Relaxed structures: KGaPH

In KGaPH, one P atom in 9 was replaced by N or As. All runs used one cell of 36 atoms, in which the atoms and the lattice relaxed.

KGaPH (P3m1), relaxed in r2SCAN+rVV10:
{"group": "P3m1", "cell": {"a": 3.915, "c": 5.886}, "sites": [["Ga", "1c", "2/3", "1/3", 0.4778], ["H", "1c", "2/3", "1/3", 0.201], ["K", "1a", 0, 0, 0.008], ["P", "1b", "1/3", "2/3", 0.6065]]}

KGaPH (P3m1), relaxed in r2SCANh:
{"group": "P3m1", "cell": {"a": 3.918, "c": 5.969}, "sites": [["Ga", "1c", "2/3", "1/3", 0.5218], ["H", "1c", "2/3", "1/3", 0.795], ["K", "1a", 0, 0, 0.995], ["P", "1b", "1/3", "2/3", 0.3948]]}

N substituting for P in KGaPH (P3m1), 1 in 9, relaxed in HSE06:
{"group": "R3m", "cell": {"a": 11.577, "c": 18.209}, "sites": [["Ga", "9b", 0.0944, 0.1887, 0.9408], ["Ga", "9b", 0.1087, 0.5543, 0.2687], ["Ga", "9b", 0.111, 0.2219, 0.2722], ["H", "9b", 0.097, 0.194, 0.8499], ["H", "9b", 0.1059, 0.553, 0.1783], ["H", "9b", 0.1101, 0.2202, 0.1817], ["K", "9b", 0.2181, 0.4363, 0.7833], ["K", "9b", 0.2218, 0.4436, 0.1122], ["K", "9b", 0.222, 0.4439, 0.4373], ["N", "3a", 0, 0, 0.9726], ["P", "3a", 0, 0, 0.3161], ["P", "3a", 0, 0, 0.6418], ["P", "18c", 0.0001, 0.326, 0.9794]]}

N substituting for P in KGaPH (P3m1), 1 in 9, relaxed in PBEsol:
{"group": "R3m", "cell": {"a": 11.522, "c": 17.835}, "sites": [["Ga", "9b", 0.0943, 0.1887, 0.2744], ["Ga", "9b", 0.1083, 0.5542, 0.6015], ["Ga", "9b", 0.1109, 0.2219, 0.6055], ["H", "9b", 0.0961, 0.1922, 0.1818], ["H", "9b", 0.1052, 0.5526, 0.5094], ["H", "9b", 0.1101, 0.2201, 0.5133], ["K", "9b", 0.2179, 0.4357, 0.1183], ["K", "9b", 0.2218, 0.4435, 0.447], ["K", "9b", 0.2219, 0.4438, 0.7707], ["N", "3a", 0, 0, 0.3089], ["P", "3a", 0, 0, 0.6504], ["P", "3a", 0, 0, 0.975], ["P", "18c", 0.0003, 0.326, 0.3134]]}

N substituting for P in KGaPH (P3m1), 1 in 9, relaxed in r2SCAN:
{"group": "R3m", "cell": {"a": 11.572, "c": 17.977}, "sites": [["Ga", "9b", 0.0942, 0.1884, 0.9411], ["Ga", "9b", 0.1084, 0.5542, 0.268], ["Ga", "9b", 0.1108, 0.2216, 0.272], ["H", "9b", 0.0953, 0.1905, 0.8498], ["H", "9b", 0.1053, 0.5526, 0.1772], ["H", "9b", 0.1099, 0.2197, 0.181], ["K", "9b", 0.2177, 0.4353, 0.7849], ["K", "9b", 0.2216, 0.4433, 0.1136], ["K", "9b", 0.2218, 0.4437, 0.4374], ["N", "3a", 0, 0, 0.9751], ["P", "3a", 0, 0, 0.3162], ["P", "3a", 0, 0, 0.6406], ["P", "18c", 0.0001, 0.326, 0.9789]]}

N substituting for P in KGaPH (P3m1), 1 in 9, relaxed in r2SCAN+rVV10:
{"group": "R3m", "cell": {"a": 11.545, "c": 17.75}, "sites": [["Ga", "9b", 0.094, 0.1881, 0.9416], ["Ga", "9b", 0.1079, 0.554, 0.2675], ["Ga", "9b", 0.1106, 0.2213, 0.272], ["H", "9b", 0.0946, 0.1892, 0.8492], ["H", "9b", 0.1043, 0.5522, 0.1757], ["H", "9b", 0.1094, 0.2188, 0.1801], ["K", "9b", 0.2173, 0.4345, 0.7858], ["K", "9b", 0.2215, 0.443, 0.1147], ["K", "9b", 0.222, 0.444, 0.4375], ["N", "3a", 0, 0, 0.9768], ["P", "3a", 0, 0, 0.3172], ["P", "3a", 0, 0, 0.6397], ["P", "18c", 0.0002, 0.3261, 0.979]]}

N substituting for P in KGaPH (P3m1), 1 in 9, relaxed in r2SCANh:
{"group": "R3m", "cell": {"a": 11.553, "c": 17.98}, "sites": [["Ga", "9b", 0.0941, 0.1883, 0.2745], ["Ga", "9b", 0.1082, 0.5541, 0.6013], ["Ga", "9b", 0.1108, 0.2216, 0.6054], ["H", "9b", 0.0954, 0.1908, 0.1833], ["H", "9b", 0.1048, 0.5524, 0.5105], ["H", "9b", 0.1098, 0.2196, 0.5146], ["K", "9b", 0.2176, 0.4353, 0.1182], ["K", "9b", 0.2217, 0.4433, 0.4469], ["K", "9b", 0.222, 0.444, 0.7706], ["N", "3a", 0, 0, 0.3079], ["P", "3a", 0, 0, 0.6496], ["P", "3a", 0, 0, 0.9735], ["P", "18c", 0.0001, 0.326, 0.3122]]}

As substituting for P in KGaPH (P3m1), 1 in 9, relaxed in HSE06:
{"group": "R3m", "cell": {"a": 11.822, "c": 18.158}, "sites": [["As", "3a", 0, 0, 0.9802], ["Ga", "9b", 0.1049, 0.5524, 0.6032], ["Ga", "9b", 0.111, 0.2219, 0.6043], ["Ga", "9b", 0.111, 0.5555, 0.9373], ["H", "9b", 0.1062, 0.5531, 0.5126], ["H", "9b", 0.1108, 0.5554, 0.8467], ["H", "9b", 0.1108, 0.2216, 0.5137], ["K", "9b", 0.2218, 0.1109, 0.7795], ["K", "9b", 0.2221, 0.1111, 0.1116], ["K", "9b", 0.2222, 0.1111, 0.4447], ["P", "3a", 0, 0, 0.3127], ["P", "3a", 0, 0, 0.647], ["P", "18c", 0.0011, 0.3334, 0.3132]]}

As substituting for P in KGaPH (P3m1), 1 in 9, relaxed in PBEsol:
{"group": "R3m", "cell": {"a": 11.762, "c": 17.752}, "sites": [["As", "3a", 0, 0, 0.9816], ["Ga", "9b", 0.1051, 0.5525, 0.603], ["Ga", "9b", 0.1109, 0.5555, 0.9371], ["Ga", "9b", 0.1109, 0.2219, 0.6041], ["H", "9b", 0.1071, 0.5535, 0.5106], ["H", "9b", 0.1107, 0.5554, 0.8446], ["H", "9b", 0.1108, 0.2216, 0.5116], ["K", "9b", 0.2218, 0.1109, 0.781], ["K", "9b", 0.2222, 0.1111, 0.446], ["K", "9b", 0.2222, 0.4444, 0.7799], ["P", "3a", 0, 0, 0.3134], ["P", "3a", 0, 0, 0.6479], ["P", "18c", 0.0011, 0.3334, 0.314]]}

As substituting for P in KGaPH (P3m1), 1 in 9, relaxed in r2SCAN:
{"group": "R3m", "cell": {"a": 11.815, "c": 17.9}, "sites": [["As", "3a", 0, 0, 0.3136], ["Ga", "9b", 0.1051, 0.5525, 0.9362], ["Ga", "9b", 0.111, 0.2219, 0.9373], ["Ga", "9b", 0.111, 0.5555, 0.2704], ["H", "9b", 0.1066, 0.5533, 0.8451], ["H", "9b", 0.1108, 0.2217, 0.8461], ["H", "9b", 0.1109, 0.5555, 0.1791], ["K", "9b", 0.2217, 0.1109, 0.1143], ["K", "9b", 0.2221, 0.111, 0.4463], ["K", "9b", 0.2222, 0.1111, 0.7795], ["P", "3a", 0, 0, 0.6459], ["P", "3a", 0, 0, 0.9801], ["P", "18c", 0, 0.3344, 0.3129]]}

As substituting for P in KGaPH (P3m1), 1 in 9, relaxed in r2SCAN+rVV10:
{"group": "R3m", "cell": {"a": 11.789, "c": 17.649}, "sites": [["As", "3a", 0, 0, 0.9803], ["Ga", "9b", 0.105, 0.5525, 0.6027], ["Ga", "9b", 0.111, 0.2219, 0.604], ["Ga", "9b", 0.111, 0.5555, 0.937], ["H", "9b", 0.1064, 0.5532, 0.5105], ["H", "9b", 0.1108, 0.2217, 0.5117], ["H", "9b", 0.1109, 0.5554, 0.8446], ["K", "9b", 0.2216, 0.1108, 0.7819], ["K", "9b", 0.2218, 0.1109, 0.1137], ["K", "9b", 0.2222, 0.1111, 0.4471], ["P", "3a", 0, 0, 0.3129], ["P", "3a", 0, 0, 0.6472], ["P", "18c", 0.0011, 0.3333, 0.3134]]}

As substituting for P in KGaPH (P3m1), 1 in 9, relaxed in r2SCANh:
{"group": "R3m", "cell": {"a": 11.798, "c": 17.904}, "sites": [["As", "3a", 0, 0, 0.9799], ["Ga", "9b", 0.105, 0.5525, 0.6029], ["Ga", "9b", 0.1109, 0.2219, 0.6041], ["Ga", "9b", 0.111, 0.5555, 0.9371], ["H", "9b", 0.1062, 0.5531, 0.5119], ["H", "9b", 0.1108, 0.2216, 0.513], ["H", "9b", 0.1109, 0.5554, 0.846], ["K", "9b", 0.2217, 0.1108, 0.7809], ["K", "9b", 0.2219, 0.1109, 0.1127], ["K", "9b", 0.2222, 0.1111, 0.446], ["P", "3a", 0, 0, 0.3125], ["P", "3a", 0, 0, 0.6468], ["P", "18c", 0.0011, 0.3333, 0.3129]]}
